Relaxed surfaces of Ni3Ag2O6 (C2/m)

Miller indices refer to the conventional cell with roughly a = 5.0 Å, b = 8.6 Å, c = 6.4 Å, beta = 105.0°. A slab's termination, or an adsorbate's site, needn't be the most stable one. Unless it was free, the lattice is the bulk crystal's, which may come from another functional.

A (001) slab with H2O added as an adsorbate (16 Ag, 2 H, 24 Ni and 49 O atoms, net moment 2 μB), relaxed in r2SCAN+U with the first 28 atoms held:
91
Lattice="4.9744 8.5601 0 -4.9744 8.5601 0 0 0 26.5999" pbc="T T F"
Ag -0.689 1.328 6.43
Ag -3.177 5.61 6.431
Ag 1.797 5.612 6.431
Ag -0.688 9.885 6.431
O -1.544 2.793 8.001
O 0.769 4.335 8.011
O -1.567 5.847 8.008
O -4.032 7.074 8.002
O 0.941 7.075 8.002
O -1.718 8.612 8.015
O 3.256 8.614 8.013
O -4.054 10.126 8.009
O 0.92 10.126 8.011
O -1.544 11.352 8.002
O 0.769 12.894 8.012
O -1.567 14.408 8.007
Ni 0.043 2.912 8.999
Ni -2.413 4.313 9.025
Ni 0.035 5.735 8.999
Ni -2.446 7.191 9.001
Ni 2.529 7.192 9
Ni -4.9 8.593 9.027
Ni 0.074 8.593 9.029
Ni -2.452 10.015 9
Ni 2.523 10.015 9.001
Ni 0.042 11.471 9
Ni -2.412 12.874 9.024
Ni 0.034 14.295 8.998
O -0.845 1.554 9.999
O -0.653 4.323 9.992
O -3.333 5.83 9.991
O 1.647 5.832 9.987
O -0.847 7.092 9.983
O -3.142 8.603 9.995
O 1.833 8.603 9.994
O -0.843 10.113 9.996
O -3.332 11.375 9.974
O 1.638 11.372 9.994
O -0.656 12.883 9.991
O -0.848 15.653 9.986
Ag 1.437 2.917 12.021
Ag 1.42 5.832 12.038
Ag -1.047 7.203 12.042
Ag 3.95 7.212 12.05
Ag -1.073 10.105 12.054
Ag 3.942 10.127 12.075
Ag 1.454 11.446 12.074
Ag 1.453 14.422 12.056
O -1.41 12.994 14.048
O 1.248 2.941 14.073
O 1.09 5.903 14.076
O -1.238 7.247 14.104
O 3.849 7.286 14.107
O -1.383 10.176 14.102
O 1.307 14.551 14.124
O -1.313 4.48 14.162
O 1.123 8.726 14.154
O -3.765 8.772 14.2
O 3.796 10.247 14.157
O 1.354 11.476 14.159
Ni 2.863 5.87 15.036
Ni -2.137 11.597 15.049
Ni 0.365 13.016 14.988
Ni 0.416 1.611 15.137
Ni 0.359 4.466 15.055
Ni -2.087 5.91 15.134
Ni 0.36 7.322 15.089
Ni -2.114 8.746 15.134
Ni 2.887 8.716 15.137
Ni 0.359 10.118 15.121
Ni 2.956 11.641 15.144
Ni 0.444 15.922 15.144
O 2.003 4.419 15.996
O -0.457 8.703 16.043
O -0.385 3.048 16.063
O -0.489 6.003 16.11
O 1.954 7.185 16.067
O -2.901 7.303 16.072
O 4.672 8.761 16.114
O -2.982 10.294 16.132
O -0.55 11.515 16.06
O 2.177 13.031 16.107
O -0.365 14.542 16.114
O 2.206 10.334 16.279
H 2.745 10.253 17.076
Ag 0.688 12.469 17.68
Ag 0.63 5.703 17.869
Ag -2.942 11.488 17.936
Ag -1.378 14.286 17.898
O 2.148 4.79 19.195
H 2.178 4.857 20.151

A (001) slab with H2O added as an adsorbate (16 Ag, 2 H, 24 Ni and 49 O atoms), relaxed in r2SCAN+U with the first 28 atoms held:
91
Lattice="4.9744 8.5601 0 -4.9744 8.5601 0 0 0 26.5999" pbc="T T F"
Ag -0.689 1.328 6.43
Ag -3.177 5.61 6.431
Ag 1.797 5.612 6.431
Ag -0.688 9.885 6.431
O -1.544 2.793 8.001
O 0.769 4.335 8.011
O -1.567 5.847 8.008
O -4.032 7.074 8.002
O 0.941 7.075 8.002
O -1.718 8.612 8.015
O 3.256 8.614 8.013
O -4.054 10.126 8.009
O 0.92 10.126 8.011
O -1.544 11.352 8.002
O 0.769 12.894 8.012
O -1.567 14.408 8.007
Ni 0.043 2.912 8.999
Ni -2.413 4.313 9.025
Ni 0.035 5.735 8.999
Ni -2.446 7.191 9.001
Ni 2.529 7.192 9
Ni -4.9 8.593 9.027
Ni 0.074 8.593 9.029
Ni -2.452 10.015 9
Ni 2.523 10.015 9.001
Ni 0.042 11.471 9
Ni -2.412 12.874 9.024
Ni 0.034 14.295 8.998
O -0.845 1.551 9.991
O -0.654 4.324 9.992
O -3.334 5.829 9.994
O 1.642 5.83 9.99
O -0.847 7.09 9.988
O -3.142 8.604 9.995
O 1.834 8.604 9.995
O -0.847 10.11 9.994
O -3.333 11.373 9.982
O 1.641 11.372 9.985
O -0.655 12.884 9.992
O -0.846 15.652 9.984
Ag 1.421 2.814 12.044
Ag 1.425 5.755 12.05
Ag 3.916 7.096 12.047
Ag 3.908 10.03 12.048
Ag 1.414 11.37 12.048
Ag -1.069 7.09 12.055
Ag -1.071 10.022 12.054
Ag 1.425 14.3 12.058
O 1.201 2.727 14.102
O -1.483 4.244 14.109
O 1.201 5.757 14.113
O -1.289 7.01 14.119
O 3.698 7.02 14.106
O -3.96 8.52 14.117
O 1.004 8.518 14.111
O -1.292 10.026 14.119
O 3.685 10.03 14.11
O 1.188 11.294 14.107
O -1.478 12.799 14.099
O 1.21 14.31 14.129
Ni 0.307 1.374 15.101
Ni 0.285 4.244 15.06
Ni -2.175 5.651 15.117
Ni 2.801 5.652 15.092
Ni 0.324 7.113 15.108
Ni -2.209 8.532 15.081
Ni 2.768 8.53 15.074
Ni 0.308 9.934 15.101
Ni -2.171 11.393 15.096
Ni 2.805 11.386 15.094
Ni 0.28 12.811 15.079
Ni 0.32 15.671 15.107
O -0.58 2.721 16.072
O 2.072 4.238 16.071
O -0.578 5.777 16.114
O -3.055 6.999 16.106
O 1.928 7 16.09
O -0.415 8.512 16.098
O 4.556 8.51 16.091
O -3.083 10.068 16.118
O 1.899 10.051 16.097
O -0.572 11.281 16.087
O 2.081 12.779 16.11
O -0.589 14.328 16.097
H -0.372 5.033 17.565
Ag 1.105 2.879 17.728
Ag 3.534 7.223 17.678
Ag -1.514 7.358 17.705
Ag 1.008 11.483 17.678
H -1.246 3.958 18.135
O -0.48 4.489 18.402

A (001) slab with NH3 added as an adsorbate (16 Ag, 3 H, 1 N, 24 Ni and 48 O atoms), relaxed in r2SCAN+U with the first 28 atoms held:
92
Lattice="4.9744 8.5601 0 -4.9744 8.5601 0 0 0 26.5999" pbc="T T F"
Ag -0.689 1.328 6.43
Ag -3.177 5.61 6.431
Ag 1.797 5.612 6.431
Ag -0.688 9.885 6.431
O -1.544 2.793 8.001
O 0.769 4.335 8.011
O -1.567 5.847 8.008
O -4.032 7.074 8.002
O 0.941 7.075 8.002
O -1.718 8.612 8.015
O 3.256 8.614 8.013
O -4.054 10.126 8.009
O 0.92 10.126 8.011
O -1.544 11.352 8.002
O 0.769 12.894 8.012
O -1.567 14.408 8.007
Ni 0.043 2.912 8.999
Ni -2.413 4.313 9.025
Ni 0.035 5.735 8.999
Ni -2.446 7.191 9.001
Ni 2.529 7.192 9
Ni -4.9 8.593 9.027
Ni 0.074 8.593 9.029
Ni -2.452 10.015 9
Ni 2.523 10.015 9.001
Ni 0.042 11.471 9
Ni -2.412 12.874 9.024
Ni 0.034 14.295 8.998
O -0.845 1.549 9.994
O -0.654 4.324 9.991
O -3.332 5.828 9.99
O 1.644 5.83 9.989
O -0.848 7.089 9.984
O -3.141 8.605 9.996
O 1.833 8.605 9.994
O -0.847 10.112 9.994
O -3.332 11.374 9.981
O 1.641 11.372 9.985
O -0.654 12.884 9.992
O -0.848 15.649 9.994
Ag 1.41 2.785 12.038
Ag 1.394 5.758 12.036
Ag -1.065 7.102 12.047
Ag 1.426 11.321 12.045
Ag 1.437 14.279 12.045
Ag 3.924 7.047 12.078
Ag -1.075 9.98 12.052
Ag 3.906 9.969 12.057
O 1.187 2.632 14.085
O -1.481 4.159 14.084
O 1.083 5.707 14.057
O -1.294 7.073 14.115
O -3.969 8.437 14.078
O 1.054 8.457 14.141
O -1.291 9.875 14.127
O 3.678 9.937 14.13
O 1.21 11.202 14.1
O -1.473 12.689 14.109
O 1.22 14.259 14.107
O 3.749 6.931 14.153
Ni 0.287 4.173 15.046
Ni 0.295 12.725 15.037
Ni 0.312 1.28 15.082
Ni 2.781 5.536 15.112
Ni -2.152 5.597 15.069
Ni 0.325 7.055 15.099
Ni 2.784 8.443 15.117
Ni -2.174 8.463 15.071
Ni 0.328 9.858 15.121
Ni -2.164 11.278 15.081
Ni 2.814 11.314 15.096
Ni 0.373 15.617 15.12
O -2.962 7.043 16.049
O -3.039 9.874 16.038
O 2.101 12.733 16.048
O -0.547 2.635 16.074
O 2.04 4.068 16.089
O -0.574 5.7 16.069
O 1.906 6.903 16.1
O -0.393 8.449 16.125
O 4.58 8.435 16.109
O -0.574 11.206 16.061
O 1.886 10.032 16.157
O -0.39 14.261 16.206
H -0.062 13.945 17.168
Ag 1.055 2.815 17.661
Ag -1.326 7.098 17.705
Ag 3.439 7.186 17.725
Ag 1.076 11.525 17.727
N 0.179 13.332 18.558
H -0.634 13.063 19.106
H 0.81 13.799 19.203

A (001) slab with NH3 added as an adsorbate (16 Ag, 3 H, 1 N, 24 Ni and 48 O atoms), relaxed in r2SCAN+U with the first 28 atoms held:
92
Lattice="4.9744 8.5601 0 -4.9744 8.5601 0 0 0 26.5999" pbc="T T F"
Ag -0.689 1.328 6.43
Ag -3.177 5.61 6.431
Ag 1.797 5.612 6.431
Ag -0.688 9.885 6.431
O -1.544 2.793 8.001
O 0.769 4.335 8.011
O -1.567 5.847 8.008
O -4.032 7.074 8.002
O 0.941 7.075 8.002
O -1.718 8.612 8.015
O 3.256 8.614 8.013
O -4.054 10.126 8.009
O 0.92 10.126 8.011
O -1.544 11.352 8.002
O 0.769 12.894 8.012
O -1.567 14.408 8.007
Ni 0.043 2.912 8.999
Ni -2.413 4.313 9.025
Ni 0.035 5.735 8.999
Ni -2.446 7.191 9.001
Ni 2.529 7.192 9
Ni -4.9 8.593 9.027
Ni 0.074 8.593 9.029
Ni -2.452 10.015 9
Ni 2.523 10.015 9.001
Ni 0.042 11.471 9
Ni -2.412 12.874 9.024
Ni 0.034 14.295 8.998
O -0.845 1.551 9.993
O -0.654 4.324 9.992
O -3.333 5.83 9.994
O 1.642 5.831 9.992
O -0.846 7.092 9.984
O -3.141 8.603 9.995
O 1.834 8.604 9.995
O -0.845 10.111 9.992
O -3.333 11.374 9.983
O 1.641 11.373 9.985
O -0.655 12.884 9.992
O -0.847 15.652 9.986
Ag 1.42 2.85 12.044
Ag -1.058 7.135 12.045
Ag 1.423 11.415 12.048
Ag 1.432 5.785 12.056
Ag 3.912 7.131 12.055
Ag -1.059 10.071 12.051
Ag 3.91 10.066 12.054
Ag 1.428 14.351 12.059
O 1.203 2.813 14.102
O -1.468 4.321 14.098
O 1.222 5.832 14.122
O -1.27 7.102 14.103
O 3.701 7.087 14.122
O -3.959 8.592 14.112
O 1.026 8.604 14.112
O -1.274 10.111 14.113
O 3.695 10.107 14.118
O 1.211 11.373 14.109
O -1.461 12.887 14.119
O 1.207 14.39 14.125
Ni 0.323 1.454 15.097
Ni 0.294 4.332 15.073
Ni -2.162 5.73 15.094
Ni 2.812 5.731 15.119
Ni 0.33 7.192 15.099
Ni -2.197 8.609 15.073
Ni 2.778 8.61 15.073
Ni 0.318 10.017 15.101
Ni -2.153 11.468 15.096
Ni 2.819 11.476 15.097
Ni 0.297 12.884 15.096
Ni 0.332 15.748 15.116
O -0.555 2.803 16.085
O 2.084 4.303 16.098
O -0.575 5.848 16.093
O -3.036 7.076 16.1
O 1.925 7.08 16.101
O -0.406 8.592 16.086
O 4.573 8.596 16.096
O -3.062 10.129 16.093
O 1.909 10.138 16.118
O -0.568 11.36 16.081
O 2.094 12.881 16.077
O -0.58 14.417 16.137
Ag 1.047 3.015 17.667
Ag -1.413 7.31 17.668
Ag 3.477 7.433 17.68
Ag 1.185 11.375 17.747
H -0.115 13.559 17.808
N 0.171 13.093 18.684
H -0.663 12.893 19.221
H 0.749 13.739 19.207

A (001) slab (16 Ag, 24 Ni and 48 O atoms), relaxed in r2SCAN+U with the first 28 atoms held:
88
Lattice="4.9744 8.5601 0 -4.9744 8.5601 0 0 0 26.5999" pbc="T T F"
Ag -0.689 1.328 6.43
Ag -3.177 5.61 6.431
Ag 1.797 5.612 6.431
Ag -0.688 9.885 6.431
O -1.544 2.793 8.001
O 0.769 4.335 8.011
O -1.567 5.847 8.008
O -4.032 7.074 8.002
O 0.941 7.075 8.002
O -1.718 8.612 8.015
O 3.256 8.614 8.013
O -4.054 10.126 8.009
O 0.92 10.126 8.011
O -1.544 11.352 8.002
O 0.769 12.894 8.012
O -1.567 14.408 8.007
Ni 0.043 2.912 8.999
Ni -2.413 4.313 9.025
Ni 0.035 5.735 8.999
Ni -2.446 7.191 9.001
Ni 2.529 7.192 9
Ni -4.9 8.593 9.027
Ni 0.074 8.593 9.029
Ni -2.452 10.015 9
Ni 2.523 10.015 9.001
Ni 0.042 11.471 9
Ni -2.412 12.874 9.024
Ni 0.034 14.295 8.998
O -0.845 1.552 9.993
O -0.654 4.324 9.992
O -3.334 5.83 9.992
O 1.641 5.831 9.991
O -0.847 7.091 9.985
O -3.141 8.603 9.995
O 1.834 8.604 9.995
O -0.846 10.111 9.994
O -3.333 11.373 9.984
O 1.641 11.373 9.985
O -0.655 12.884 9.992
O -0.846 15.652 9.984
Ag 1.419 2.851 12.047
Ag -1.068 7.129 12.049
Ag 3.906 7.131 12.048
Ag 1.42 11.41 12.048
Ag 1.424 5.786 12.053
Ag -1.064 10.067 12.055
Ag 3.911 10.066 12.054
Ag 1.423 14.346 12.054
O 1.202 2.806 14.109
O -1.478 4.313 14.108
O 1.202 5.824 14.117
O -1.286 7.086 14.11
O 3.689 7.086 14.109
O -3.965 8.593 14.108
O 1.009 8.594 14.108
O -1.285 10.104 14.118
O 3.69 10.104 14.118
O 1.202 11.366 14.11
O -1.477 12.873 14.108
O 1.202 14.384 14.118
Ni 0.314 1.445 15.102
Ni 0.281 4.324 15.076
Ni -2.174 5.725 15.102
Ni 2.801 5.725 15.102
Ni 0.321 7.182 15.102
Ni -2.206 8.603 15.076
Ni 2.768 8.603 15.075
Ni 0.314 10.005 15.103
Ni -2.166 11.462 15.102
Ni 2.808 11.462 15.102
Ni 0.281 12.883 15.077
Ni 0.321 15.742 15.102
O -0.564 2.792 16.093
O 2.074 4.303 16.09
O -0.585 5.843 16.1
O -3.052 7.072 16.093
O 1.922 7.072 16.093
O -0.413 8.582 16.09
O 4.561 8.583 16.09
O -3.073 10.123 16.1
O 1.902 10.123 16.1
O -0.565 11.352 16.094
O 2.074 12.862 16.09
O -0.586 14.403 16.1
Ag 1.045 3.026 17.671
Ag -1.442 7.305 17.672
Ag 3.532 7.307 17.671
Ag 1.046 11.584 17.672
